Relaxed point defects in Si3P4 (P-43m)

Each is one defect in a periodic cell, named by the atoms that it adds and removes. Nearby atoms may have rearranged, and its site needn't be the most stable one. Unless it was free, the lattice is the bulk crystal's, which may come from another functional.

One P vacancy (P31Si24, charge +3), loosely relaxed in r2SCAN:
55
Lattice="10.1651 0 0 0 10.1651 0 0 0 10.1651" pbc="T T T"
Si 2.415 2.616 0.045
P 6.268 1.138 1.135
P 9.069 3.804 1.16
P 3.879 3.869 1.193
P 1.182 6.239 1.179
P 6.248 6.226 1.171
P 3.848 9.035 1.174
P 9.024 8.969 1.153
Si 0.415 2.312 2.262
Si 5.159 2.526 2.533
Si 7.666 5.02 2.529
Si 5.094 7.664 2.542
Si 7.652 10.122 2.531
Si 2.565 5.118 2.57
Si 0.022 7.608 2.559
Si 2.45 10.162 2.614
P 9.09 1.199 3.775
P 1.161 3.813 3.795
P 3.87 1.185 3.869
P 6.235 3.95 3.936
P 9.009 6.217 3.91
P 3.94 6.282 3.928
P 1.058 9.028 4.008
P 6.226 9.056 3.954
Si 7.674 2.553 5.02
Si 7.602 7.602 5.046
Si 2.538 2.562 5.108
Si 2.55 7.656 5.094
P 6.238 1.191 6.198
P 9.021 3.918 6.229
P 6.239 6.238 6.239
P 8.958 8.98 6.239
P 1.173 1.171 6.253
P 3.912 3.929 6.263
P 1.19 6.292 6.28
P 3.936 9.02 6.258
Si 0.017 2.553 7.627
Si 7.61 5.057 7.607
Si 5.097 7.626 7.631
Si 0.014 7.654 7.645
Si 7.576 10.137 7.61
Si 5.09 2.562 7.652
Si 2.536 5.082 7.651
Si 2.524 10.122 7.654
P 9.002 1.145 8.966
P 3.829 1.208 9.03
P 1.045 4.016 9.041
P 6.22 3.969 9.047
P 8.974 6.246 8.976
P 3.921 6.254 9.012
P 6.167 9.048 9.042
P 1.099 9.066 9.068
Si 7.634 2.536 10.122
Si 2.518 7.64 10.142
Si 7.595 7.628 10.128

One P vacancy (P31Si24, charge +1), loosely relaxed in r2SCAN:
55
Lattice="10.1651 0 0 0 10.1651 0 0 0 10.1651" pbc="T T T"
P 6.272 1.142 1.136
P 9.069 3.856 1.12
P 9.002 8.973 1.147
P 3.858 3.861 1.185
P 6.248 6.203 1.173
P 1.186 6.262 1.158
P 3.894 9.03 1.189
Si 0.213 2.356 2.347
Si 5.15 2.532 2.528
Si 7.662 5.017 2.526
Si 0.005 7.622 2.547
Si 7.64 10.145 2.535
Si 2.535 5.114 2.554
Si 5.083 7.635 2.555
Si 2.458 10.156 2.591
P 9.071 1.127 3.848
P 1.144 3.815 3.807
P 3.857 1.188 3.857
P 6.23 3.948 3.945
P 9.011 6.226 3.893
P 3.912 6.257 3.931
P 6.229 9.036 3.949
P 1.046 9.048 4.006
Si 7.665 2.531 5.013
Si 2.531 2.558 5.107
Si 7.628 7.615 5.057
Si 2.532 7.654 5.084
P 6.249 1.178 6.197
P 9.014 3.898 6.221
P 6.265 6.244 6.239
P 3.928 9.008 6.248
P 9.002 8.983 6.249
P 1.189 1.159 6.26
P 3.911 3.93 6.252
P 1.178 6.297 6.29
Si 0.007 2.552 7.617
Si 5.086 2.559 7.633
Si 2.531 5.087 7.647
Si 7.63 5.062 7.609
Si 5.098 7.628 7.625
Si 7.595 10.138 7.609
Si 0.025 7.672 7.668
Si 2.547 10.16 7.653
P 3.892 1.194 9.024
P 9.004 1.153 8.969
P 1.045 4.011 9.043
P 6.232 3.957 9.031
P 3.924 6.252 9.002
P 9.001 6.253 8.98
P 6.179 9.049 9.043
P 1.141 9.082 9.083
Si 7.64 2.541 10.139
Si 7.593 7.614 10.133
Si 2.457 2.597 10.153
Si 2.547 7.654 10.162

One P vacancy (P31Si24, charge -1), loosely relaxed in r2SCAN:
55
Lattice="10.1651 0 0 0 10.1651 0 0 0 10.1651" pbc="T T T"
Si 7.631 2.571 0.002
Si 2.398 2.16 0.314
P 3.968 8.956 1.121
P 6.276 1.172 1.169
P 3.798 3.755 1.181
P 8.986 3.934 1.181
P 1.196 6.237 1.156
P 6.251 6.241 1.181
P 9.009 9.005 1.158
Si 2.504 0.217 2.173
Si 0.141 2.497 2.416
Si 5.096 7.636 2.545
Si 0.034 7.65 2.524
Si 7.644 0.013 2.563
Si 5.138 2.565 2.566
Si 2.521 5.058 2.571
Si 7.619 5.065 2.551
P 3.83 1.17 3.777
P 1.13 9.152 3.811
P 9.024 1.218 3.878
P 3.915 6.258 3.906
P 9.021 6.262 3.889
P 1.091 3.971 3.956
P 6.202 3.988 3.987
P 6.223 9.049 3.955
Si 2.509 2.563 5.042
Si 7.631 2.552 5.049
Si 2.518 7.684 5.003
Si 7.642 7.639 5.06
P 1.191 1.154 6.238
P 6.253 1.191 6.24
P 6.291 6.251 6.246
P 3.921 8.985 6.221
P 9.028 9.002 6.234
P 3.903 3.895 6.25
P 9.02 3.894 6.251
P 1.185 6.276 6.264
Si 0.028 2.532 7.644
Si 5.073 2.539 7.647
Si 7.64 5.06 7.63
Si 5.089 7.62 7.616
Si 0.032 7.653 7.64
Si 2.569 10.156 7.627
Si 7.619 10.153 7.621
Si 2.507 4.998 7.675
P 3.916 1.151 8.995
P 9.007 1.164 9.003
P 6.212 3.957 9.038
P 3.921 6.212 8.971
P 9.026 6.25 8.985
P 6.201 9.042 9.033
P 1.105 3.828 9.144
P 1.168 9.047 9.051
Si 2.573 7.612 10.144
Si 7.618 7.628 10.144

One P vacancy (P31Si24, charge +2, atomic moments summing to 0.5 μB), loosely relaxed in r2SCAN:
55
Lattice="10.1651 0 0 0 10.1651 0 0 0 10.1651" pbc="T T T"
Si 2.428 2.611 0.023
P 6.272 1.139 1.138
P 9.013 8.967 1.144
P 9.063 3.816 1.159
P 3.873 3.867 1.19
P 1.185 6.245 1.167
P 6.243 6.211 1.173
P 3.869 9.028 1.179
Si 0.377 2.325 2.28
Si 5.163 2.533 2.533
Si 7.667 5.04 2.537
Si 0.013 7.613 2.548
Si 7.644 10.121 2.531
Si 2.554 5.121 2.565
Si 5.091 7.653 2.552
Si 2.466 10.15 2.611
P 9.075 1.192 3.782
P 1.162 3.815 3.802
P 3.872 1.19 3.866
P 6.246 3.95 3.944
P 9.021 6.227 3.911
P 3.925 6.276 3.931
P 1.054 9.034 4.002
P 6.226 9.047 3.961
Si 7.668 2.549 5.04
Si 2.541 2.565 5.111
Si 7.613 7.604 5.055
Si 2.538 7.653 5.096
P 1.174 1.17 6.243
P 6.238 1.181 6.202
P 9.026 3.914 6.23
P 6.244 6.241 6.24
P 8.974 8.983 6.24
P 3.914 3.933 6.261
P 1.18 6.287 6.281
P 3.926 9.016 6.252
Si 0.009 2.55 7.619
Si 5.084 2.562 7.648
Si 2.533 5.09 7.648
Si 7.614 5.057 7.603
Si 5.09 7.625 7.626
Si 2.525 10.145 7.645
Si 7.579 10.132 7.611
Si 0.021 7.659 7.653
P 9 1.145 8.965
P 3.848 1.201 9.028
P 1.045 4.011 9.036
P 6.222 3.966 9.042
P 3.921 6.248 9.008
P 8.977 6.247 8.978
P 6.169 9.044 9.041
P 1.12 9.069 9.07
Si 7.635 2.536 10.124
Si 2.529 7.643 10.148
Si 7.585 7.619 10.131

One interstitial P atom (P33Si24, charge +1), loosely relaxed in r2SCAN:
57
Lattice="10.1651 0 0 0 10.1651 0 0 0 10.1651" pbc="T T T"
Si 7.585 2.62 0.06
P 9.581 0.617 0.86
P 1.227 6.219 1.137
P 3.983 8.978 1.135
P 6.244 1.159 1.168
P 1.387 1.396 1.245
P 4.051 3.996 1.175
P 9.046 3.961 1.167
P 6.21 6.158 1.172
P 8.807 8.816 1.251
Si 0.106 7.593 2.546
Si 2.607 10.097 2.543
Si 7.555 0.044 2.624
Si 5.131 2.575 2.555
Si 10.159 2.645 2.62
Si 2.586 5.076 2.556
Si 7.63 5.076 2.552
Si 5.127 7.619 2.554
P 3.943 1.168 3.881
P 9.036 1.165 3.932
P 3.94 6.264 3.912
P 9.034 6.259 3.886
P 1.121 9.082 3.927
P 1.169 4 3.981
P 6.245 3.964 3.97
P 6.201 9.034 3.984
Si 2.561 2.549 5.068
Si 7.655 2.55 5.097
Si 7.653 7.641 5.07
Si 2.547 7.657 5.063
P 1.222 1.136 6.246
P 3.971 3.888 6.226
P 1.208 6.25 6.235
P 6.314 6.234 6.23
P 3.951 8.998 6.235
P 9.068 8.979 6.246
P 6.319 1.138 6.26
P 9.065 3.888 6.26
Si 5.149 2.545 7.615
Si 0.159 2.591 7.616
Si 2.588 5.082 7.594
Si 7.659 5.056 7.616
Si 0.053 7.613 7.636
Si 5.119 7.619 7.595
Si 7.616 10.044 7.617
Si 2.591 10.154 7.636
P 3.99 1.171 8.981
P 8.962 1.242 8.955
P 1.179 4.025 9.032
P 6.23 3.974 9.002
P 3.967 6.236 8.956
P 9.036 6.215 8.981
P 1.197 9.009 9.018
P 6.179 9.027 9.032
Si 2.701 2.694 10.076
Si 7.514 7.508 10.073
Si 2.593 7.609 10.141

One interstitial P atom (P33Si24, charge +3), relaxed in r2SCAN:
57
Lattice="10.1651 0 0 0 10.1651 0 0 0 10.1651" pbc="T T T"
Si 7.613 2.614 0.016
Si 2.556 7.568 0.096
P 6.319 1.124 1.122
P 3.879 3.829 1.129
P 3.938 8.991 1.141
P 1.18 1.219 1.219
P 9.002 3.962 1.16
P 1.167 6.182 1.196
P 6.284 6.254 1.169
P 9.009 8.71 1.463
Si 5.107 2.503 2.501
Si 2.567 5.043 2.535
Si 5.104 7.622 2.546
Si 7.611 0.017 2.613
Si 10.057 2.601 2.6
Si 7.593 5.06 2.584
Si 2.516 10.019 2.562
Si 0.085 7.429 2.764
P 3.878 1.132 3.828
P 1.15 3.94 3.939
P 6.156 3.941 3.941
P 3.948 6.226 3.899
P 9.001 1.161 3.961
P 8.977 6.089 4.048
P 1.12 9.007 4.034
P 6.207 9.031 3.967
Si 2.569 2.539 5.042
Si 7.594 2.586 5.06
Si 2.589 7.626 5.076
Si 7.607 7.596 5.072
P 8.979 4.05 6.088
P 1.168 1.199 6.179
P 3.95 3.901 6.226
P 9.021 8.984 6.191
P 6.284 1.171 6.254
P 1.237 6.252 6.252
P 6.23 6.267 6.265
P 3.931 9.001 6.279
Si 0.086 2.765 7.429
Si 2.556 0.097 7.563
Si 5.104 2.546 7.622
Si 2.589 5.076 7.626
Si 7.607 5.073 7.594
Si 10.088 7.564 7.563
Si 7.646 10.134 7.581
Si 5.141 7.674 7.673
P 9.011 1.463 8.711
P 1.197 8.944 8.942
P 3.937 1.141 8.988
P 1.12 4.034 9.007
P 6.208 3.966 9.031
P 9.019 6.192 8.983
P 3.93 6.282 9
P 6.279 9.094 9.092
Si 2.517 2.562 10.018
Si 7.645 7.581 10.133
P 9.937 10.162 10.162

One interstitial P atom (P33Si24, charge -1), loosely relaxed in r2SCAN:
57
Lattice="10.1651 0 0 0 10.1651 0 0 0 10.1651" pbc="T T T"
Si 7.617 2.604 0.019
Si 7.554 7.564 0
Si 2.589 7.657 0.009
P 1.851 0.74 0.738
P 10.018 1.111 1.097
P 6.171 6.145 1.135
P 1.204 6.263 1.141
P 6.277 1.173 1.173
P 4.023 3.957 1.171
P 8.948 4.023 1.221
P 4.062 8.913 1.197
P 8.939 8.956 1.16
Si 2.56 5.072 2.53
Si 0.047 7.653 2.533
Si 7.622 0.019 2.601
Si 5.14 2.57 2.57
Si 7.554 5.125 2.563
Si 5.154 7.554 2.569
Si 2.742 10.071 2.608
Si 10.006 2.665 2.657
P 1.185 3.931 3.928
P 3.908 6.24 3.917
P 9.013 6.273 3.875
P 6.236 8.995 3.95
P 1.148 9.09 3.929
P 4.018 1.173 3.955
P 8.953 1.225 4.017
P 6.19 3.989 3.991
Si 2.556 2.531 5.07
Si 7.559 2.564 5.124
Si 2.516 7.641 5.063
Si 7.651 7.636 5.08
P 6.172 1.139 6.141
P 3.902 3.921 6.237
P 1.17 6.234 6.232
P 6.291 6.239 6.24
P 3.916 8.968 6.249
P 9.015 8.987 6.246
P 1.202 1.142 6.262
P 9.017 3.875 6.275
Si 5.152 2.574 7.548
Si 7.552 0.001 7.561
Si 2.512 5.064 7.642
Si 7.653 5.08 7.636
Si 0.011 7.628 7.626
Si 5.105 7.622 7.622
Si 2.59 0.012 7.654
Si 0.048 2.532 7.656
P 4.064 1.202 8.91
P 8.935 1.162 8.957
P 6.234 3.951 8.994
P 3.914 6.249 8.968
P 9.016 6.25 8.985
P 6.206 9.019 9.018
P 1.147 3.928 9.094
P 1.153 9.06 9.057
Si 2.744 2.609 10.071

One interstitial P atom (P33Si24, charge -3), relaxed in r2SCAN:
57
Lattice="10.1651 0 0 0 10.1651 0 0 0 10.1651" pbc="T T T"
Si 2.552 2.521 0.002
Si 7.589 7.656 0.026
P 0.832 0.992 0.994
P 4.091 4.254 0.988
P 6.276 1.153 1.15
P 6.207 6.206 1.122
P 9.04 9.036 1.122
P 8.967 3.915 1.177
P 1.165 6.279 1.178
P 3.926 8.975 1.154
P 2.95 2.153 2.131
Si 2.557 0.016 2.527
Si 5.079 2.521 2.524
Si 10.144 2.511 2.509
Si 2.572 5.103 2.508
Si 7.558 5.067 2.541
Si 5.085 7.615 2.527
Si 0.013 7.688 2.542
Si 7.634 10.16 2.526
P 8.967 1.18 3.914
P 1.142 3.938 3.938
P 3.902 6.28 3.914
P 8.973 6.271 3.863
P 6.232 9.015 3.913
P 1.128 9.084 3.949
P 6.162 3.95 3.951
P 4.087 0.987 4.249
Si 2.572 2.508 5.097
Si 7.559 2.545 5.066
Si 7.608 7.638 5.082
Si 2.537 7.689 5.064
P 6.212 1.127 6.207
P 3.956 9.035 6.205
P 1.166 1.179 6.276
P 3.903 3.913 6.275
P 8.975 3.865 6.269
P 1.218 6.272 6.269
P 6.255 6.264 6.262
P 8.982 8.99 6.263
Si 5.085 2.528 7.612
Si 7.608 5.084 7.637
Si 0 7.639 7.636
Si 2.552 10.161 7.611
Si 7.589 0.025 7.656
Si 0.015 2.544 7.685
Si 2.538 5.066 7.686
Si 5.053 7.656 7.656
P 9.039 1.126 9.033
P 3.927 1.153 8.971
P 6.231 3.914 9.014
P 3.955 6.208 9.038
P 8.983 6.266 8.988
P 1.168 9.016 9.014
P 6.205 9.04 9.041
P 1.129 3.951 9.083
Si 7.633 2.529 10.157
Si 2.551 7.616 10.161

One interstitial P atom (P33Si24, charge +2, atomic moments summing to 0.3 μB), loosely relaxed in r2SCAN:
57
Lattice="10.1651 0 0 0 10.1651 0 0 0 10.1651" pbc="T T T"
Si 7.567 2.638 0.062
P 9.557 0.645 0.762
P 1.226 6.223 1.131
P 3.983 8.979 1.13
P 6.245 1.164 1.167
P 4.006 3.957 1.168
P 9.042 3.961 1.168
P 6.249 6.2 1.169
P 1.368 1.364 1.285
P 8.838 8.835 1.285
Si 7.552 0.055 2.637
Si 5.12 2.567 2.557
Si 10.15 2.651 2.638
Si 2.579 5.076 2.551
Si 7.635 5.081 2.558
Si 0.132 7.582 2.567
Si 5.129 7.626 2.552
Si 2.622 10.071 2.567
P 3.943 1.168 3.894
P 9.037 1.166 3.942
P 3.954 6.25 3.902
P 9.035 6.26 3.894
P 1.169 4.008 3.993
P 6.236 3.965 3.973
P 6.197 9.035 3.994
P 1.143 9.062 3.962
Si 2.564 2.552 5.069
Si 7.651 2.553 5.093
Si 2.571 7.632 5.071
Si 7.651 7.639 5.07
P 1.224 1.134 6.234
P 3.967 3.891 6.233
P 1.214 6.241 6.234
P 6.311 6.237 6.232
P 3.962 8.99 6.233
P 9.069 8.981 6.233
P 6.307 1.151 6.255
P 9.054 3.895 6.257
Si 5.142 2.549 7.623
Si 0.161 2.592 7.593
Si 2.59 5.082 7.604
Si 7.655 5.063 7.622
Si 0.059 7.61 7.62
Si 5.123 7.615 7.603
Si 7.613 10.047 7.592
Si 2.593 10.143 7.622
P 8.922 1.284 8.908
P 3.986 1.152 8.977
P 1.171 4.01 9.042
P 6.212 3.994 9.018
P 3.97 6.234 8.968
P 9.053 6.217 8.978
P 1.197 9.004 9.01
P 6.196 9.035 9.039
Si 2.675 2.645 10.063
Si 7.558 7.53 10.061
Si 2.596 7.609 10.136

One interstitial P atom (P33Si24, charge +4, atomic moments summing to 0.4 μB), relaxed in r2SCAN:
57
Lattice="10.1651 0 0 0 10.1651 0 0 0 10.1651" pbc="T T T"
Si 7.568 2.625 0.067
Si 2.596 7.547 0.09
P 6.258 1.147 1.147
P 3.886 3.858 1.144
P 3.957 8.992 1.137
P 9 3.961 1.163
P 1.164 6.19 1.167
P 6.281 6.258 1.167
P 1.227 1.256 1.255
P 8.941 8.806 1.377
Si 5.089 2.537 2.536
Si 2.553 5.055 2.54
Si 5.106 7.624 2.544
Si 7.568 0.067 2.625
Si 10.054 2.619 2.619
Si 7.596 5.074 2.579
Si 2.551 10.027 2.575
Si 0.094 7.502 2.677
P 3.885 1.147 3.856
P 3.943 6.23 3.894
P 8.999 1.164 3.96
P 1.139 3.959 3.957
P 6.166 3.964 3.964
P 8.994 6.167 3.979
P 1.11 9.029 4.013
P 6.198 9.035 3.972
Si 2.553 2.542 5.053
Si 7.597 2.581 5.074
Si 2.573 7.619 5.056
Si 7.614 7.608 5.067
P 1.164 1.169 6.188
P 3.944 3.895 6.228
P 8.995 3.98 6.167
P 1.228 6.234 6.233
P 6.25 6.246 6.245
P 3.942 8.979 6.246
P 9.025 8.989 6.194
P 6.282 1.168 6.258
Si 2.597 0.09 7.543
Si 0.095 2.678 7.501
Si 10.089 7.545 7.543
Si 5.106 2.545 7.624
Si 2.573 5.057 7.618
Si 7.615 5.068 7.607
Si 5.133 7.641 7.64
Si 7.607 10.089 7.578
P 8.941 1.377 8.805
P 1.255 8.904 8.901
P 3.954 1.138 8.989
P 1.111 4.014 9.028
P 6.199 3.971 9.035
P 3.94 6.249 8.979
P 9.024 6.197 8.988
P 6.223 9.073 9.072
Si 2.551 2.576 10.026
Si 7.607 7.579 10.089
P 10.091 10.156 10.154

One interstitial P atom (P33Si24, charge -2, atomic moments summing to 0.3 μB), loosely relaxed in r2SCAN:
57
Lattice="10.1651 0 0 0 10.1651 0 0 0 10.1651" pbc="T T T"
Si 2.54 7.62 0.002
Si 7.589 7.648 0.021
P 4.092 4.293 0.933
P 0.91 0.98 1.106
P 6.292 1.134 1.137
P 6.206 6.199 1.137
P 9.031 9.026 1.124
P 8.982 3.901 1.177
P 1.151 6.279 1.172
P 3.918 8.987 1.16
P 3.047 2.299 2.102
Si 2.537 0.021 2.538
Si 5.155 2.514 2.517
Si 10.138 2.513 2.547
Si 2.568 5.11 2.497
Si 7.574 5.055 2.546
Si 5.078 7.619 2.536
Si 0.001 7.674 2.544
Si 7.639 10.15 2.531
P 8.963 1.171 3.928
P 1.134 3.957 3.947
P 3.902 6.272 3.916
P 8.974 6.263 3.868
P 6.229 9.015 3.918
P 6.174 3.957 3.963
P 1.121 9.063 3.953
P 3.961 0.946 4.187
Si 2.527 2.502 5.11
Si 7.583 2.56 5.075
Si 7.601 7.623 5.08
Si 2.535 7.676 5.07
P 6.246 1.153 6.232
P 3.952 9.04 6.204
P 1.143 1.17 6.289
P 3.899 3.896 6.262
P 8.993 3.899 6.251
P 1.216 6.265 6.273
P 6.244 6.257 6.266
P 8.99 8.979 6.251
Si 5.086 2.535 7.617
Si 7.61 5.083 7.629
Si 0 7.626 7.641
Si 2.546 10.156 7.611
Si 7.602 10.152 7.641
Si 10.164 2.561 7.666
Si 2.536 5.052 7.677
Si 5.046 7.653 7.656
P 3.935 1.143 8.966
P 9.009 1.15 8.998
P 6.228 3.926 9.018
P 3.944 6.196 9.048
P 8.978 6.254 8.993
P 1.16 9.016 9.017
P 6.203 9.045 9.04
P 1.121 3.948 9.075
Si 2.562 2.516 10.134
Si 7.632 2.535 10.155

One interstitial Si atom (P32Si25, charge +4), relaxed in r2SCAN:
57
Lattice="10.1651 0 0 0 10.1651 0 0 0 10.1651" pbc="T T T"
Si 7.538 2.628 0.089
Si 2.63 7.535 0.06
P 1.174 6.204 1.141
P 3.961 8.991 1.141
P 6.215 1.164 1.163
P 3.912 3.9 1.16
P 9.002 3.951 1.163
P 6.266 6.253 1.16
P 1.283 1.295 1.295
P 8.87 8.882 1.295
Si 2.54 5.06 2.546
Si 5.105 7.626 2.547
Si 7.537 0.09 2.627
Si 5.083 2.564 2.562
Si 10.076 2.628 2.627
Si 7.602 5.083 2.562
Si 0.108 7.576 2.597
Si 2.59 10.057 2.597
P 3.912 1.162 3.898
P 9.001 1.165 3.95
P 3.935 6.23 3.892
P 9.004 6.253 3.898
P 1.123 3.98 3.979
P 6.187 3.979 3.978
P 1.115 9.05 4
P 6.186 9.043 3.979
Si 2.541 2.548 5.06
Si 7.602 2.563 5.083
Si 2.555 7.61 5.051
Si 7.617 7.625 5.06
P 1.174 1.143 6.202
P 3.936 3.894 6.229
P 1.203 6.212 6.211
P 6.271 6.23 6.229
P 3.953 8.962 6.211
P 9.023 8.991 6.202
P 6.266 1.161 6.252
P 9.004 3.9 6.252
Si 2.631 0.061 7.533
Si 10.105 7.535 7.533
Si 5.105 2.548 7.625
Si 0.109 2.598 7.574
Si 2.555 5.052 7.609
Si 7.617 5.06 7.625
Si 5.114 7.61 7.609
Si 7.567 10.056 7.574
P 8.87 1.295 8.88
P 1.298 8.867 8.865
P 3.961 1.143 8.99
P 1.115 4 9.049
P 6.186 3.979 9.043
P 3.953 6.213 8.962
P 9.022 6.205 8.99
P 6.166 9.05 9.05
Si 2.589 2.598 10.056
Si 7.567 7.576 10.057
Si 0.005 10.161 10.159

Si in place of one P atom (P31Si25, charge -1), relaxed in r2SCAN:
56
Lattice="10.1651 0 0 0 10.1651 0 0 0 10.1651" pbc="T T T"
Si 2.524 7.656 0.002
Si 1.088 1.01 1.005
P 6.269 1.163 1.163
P 3.929 3.904 1.154
P 8.995 3.903 1.172
P 1.182 6.248 1.173
P 6.273 6.241 1.164
P 3.934 8.968 1.184
P 9.013 8.986 1.175
Si 0.036 2.488 2.486
Si 5.082 2.543 2.544
Si 2.538 5.049 2.549
Si 7.621 5.06 2.542
Si 5.108 7.613 2.541
Si 2.518 10.136 2.529
Si 0.022 7.627 2.566
Si 7.622 10.157 2.56
P 3.923 1.152 3.901
P 8.997 1.174 3.902
P 3.929 6.233 3.897
P 8.999 6.237 3.909
P 1.114 3.95 3.951
P 6.2 3.957 3.956
P 1.149 9.022 3.976
P 6.207 9.032 3.959
Si 2.538 2.548 5.051
Si 7.622 2.543 5.059
Si 2.54 7.609 5.068
Si 7.625 7.634 5.072
P 1.18 1.174 6.249
P 6.274 1.164 6.236
P 3.931 3.896 6.234
P 9 3.909 6.237
P 1.184 6.206 6.205
P 6.265 6.256 6.257
P 3.893 8.982 6.265
P 9.017 8.982 6.251
Si 5.11 2.54 7.612
Si 0.021 2.566 7.628
Si 2.538 5.066 7.607
Si 7.623 5.069 7.635
Si 0.06 7.623 7.625
Si 5.095 7.641 7.641
Si 7.622 10.154 7.625
Si 2.525 0.006 7.656
P 3.935 1.187 8.969
P 9.012 1.172 8.984
P 1.149 3.976 9.023
P 6.206 3.957 9.034
P 9.014 6.249 8.981
P 3.892 6.264 8.979
P 1.089 9.108 9.105
P 6.216 9.053 9.054
Si 2.522 2.534 10.139
Si 7.623 2.557 10.157
Si 7.625 7.627 10.155
